Relaxed surfaces of TeO2 (Fm-3m)

Miller indices refer to the conventional cell with roughly a = 5.4 Å. A slab's termination, or an adsorbate's site, needn't be the most stable one. Unless it was free, the lattice is the bulk crystal's, which may come from another functional.

A (331) slab (20 O and 10 Te atoms), relaxed in r2SCAN with the first 12 atoms held:
30
Lattice="3.7726 0 0 1.8863 8.2221 0 0 0 25.8878" pbc="T T F"
O 1.886 2.164 10.802
Te 3.773 0.865 11.108
O 3.773 7.789 11.414
O 3.773 5.193 12.026
Te 1.886 3.895 12.332
O 3.773 2.596 12.638
O 0 0 13.25
Te 3.773 6.924 13.556
O 1.886 5.626 13.862
O 1.886 3.029 14.474
Te 3.773 1.731 14.78
O 1.886 0.433 15.086
Te 2.23 7.752 7.026
O 3.355 6.171 7.139
O 1.749 0.717 7.192
O 4.072 4.09 8.117
Te 1.657 2.784 8.754
O 1.907 7.258 8.844
Te 3.559 5.712 9.098
O 3.844 1.756 9.165
O 2.111 4.571 9.761
O 3.548 6.248 16.126
O 3.701 0.84 16.723
Te 2.1 5.107 16.79
O 3.752 3.561 17.044
Te 4.002 8.034 17.133
O 1.587 6.728 17.771
O 2.024 1.88 18.696
O 2.304 4.648 18.749
Te 3.429 3.066 18.862
